Relaxed surfaces of Zr5N2 (C2/c)

Miller indices refer to the conventional cell with roughly a = 14.5 Å, b = 5.6 Å, c = 6.3 Å, beta = 104.3°. A slab's termination, or an adsorbate's site, needn't be the most stable one. Unless it was free, the lattice is the bulk crystal's, which may come from another functional.

A (301) slab (28 N and 70 Zr atoms), relaxed in r2SCAN:
98
Lattice="5.5279 0 0 0 26.3293 0 0 0 25.2391" pbc="T T F"
Zr 0.046 6.597 7.522
Zr 2.718 19.762 7.522
Zr 0.215 1.491 7.735
Zr 0.108 11.9 7.702
Zr 2.549 14.656 7.735
Zr 2.656 25.065 7.702
N 4.297 0.009 7.774
Zr 2.498 3.876 7.816
Zr 2.406 9.168 7.792
N 3.995 13.173 7.774
Zr 0.266 17.041 7.816
Zr 0.358 22.333 7.792
N 4.028 7.811 7.875
N 4.264 20.975 7.875
N 1.338 10.57 9.097
N 1.426 23.735 9.097
N 1.383 2.69 9.234
Zr 5.071 9.218 9.192
N 1.381 15.854 9.234
Zr 3.221 22.382 9.192
Zr 3.117 1.22 9.327
Zr 3.002 6.494 9.322
Zr 3.062 11.975 9.338
Zr 5.175 14.384 9.327
Zr 5.29 19.658 9.322
Zr 5.23 25.14 9.338
Zr 5.137 4.134 9.39
Zr 3.155 17.299 9.39
Zr 0.278 11.775 10.793
Zr 2.486 24.94 10.793
N 4.234 0.01 10.966
Zr 0.404 1.488 10.956
Zr 2.409 3.848 10.972
N 4.1 5.317 10.989
Zr 2.266 9.279 10.959
N 4.057 13.175 10.966
Zr 2.36 14.653 10.956
Zr 0.355 17.013 10.972
N 4.192 18.482 10.989
Zr 0.498 22.443 10.959
Zr 0.303 6.736 11.062
Zr 2.461 19.901 11.062
Zr 3.161 1.254 12.519
Zr 5.131 14.419 12.519
N 1.381 2.659 12.638
Zr 5.174 4.119 12.633
Zr 3.118 6.522 12.606
N 1.383 7.982 12.601
Zr 3.115 11.903 12.62
N 1.383 15.824 12.638
Zr 3.118 17.284 12.633
Zr 5.174 19.687 12.606
N 1.381 21.146 12.601
Zr 5.177 25.068 12.62
Zr 5.131 9.387 12.72
Zr 3.161 22.552 12.72
Zr 2.461 3.905 14.177
Zr 0.303 17.07 14.177
Zr 0.498 1.362 14.28
N 4.192 5.324 14.25
Zr 0.355 6.793 14.267
Zr 2.36 9.153 14.283
N 4.057 10.631 14.273
Zr 2.266 14.527 14.28
N 4.1 18.488 14.25
Zr 2.409 19.958 14.267
Zr 0.404 22.317 14.283
N 4.234 23.795 14.273
Zr 0.278 12.03 14.446
Zr 2.486 25.195 14.446
Zr 3.155 6.507 15.849
Zr 5.137 19.671 15.849
Zr 5.29 4.147 15.917
Zr 5.175 9.421 15.912
Zr 3.062 11.831 15.901
Zr 3.002 17.312 15.917
Zr 3.117 22.586 15.912
Zr 5.23 24.995 15.901
Zr 3.221 1.423 16.047
N 1.381 7.951 16.005
Zr 5.071 14.588 16.047
N 1.383 21.116 16.005
N 1.426 0.071 16.142
N 1.338 13.236 16.142
Zr 0.358 1.473 17.447
N 4.264 2.83 17.364
Zr 0.266 6.765 17.423
Zr 2.406 14.638 17.447
N 4.028 15.995 17.364
Zr 2.498 19.93 17.423
Zr 2.549 9.15 17.504
N 3.995 10.632 17.465
Zr 0.108 11.905 17.537
Zr 0.215 22.314 17.504
N 4.297 23.797 17.465
Zr 2.656 25.07 17.537
Zr 2.718 4.044 17.717
Zr 0.046 17.208 17.717
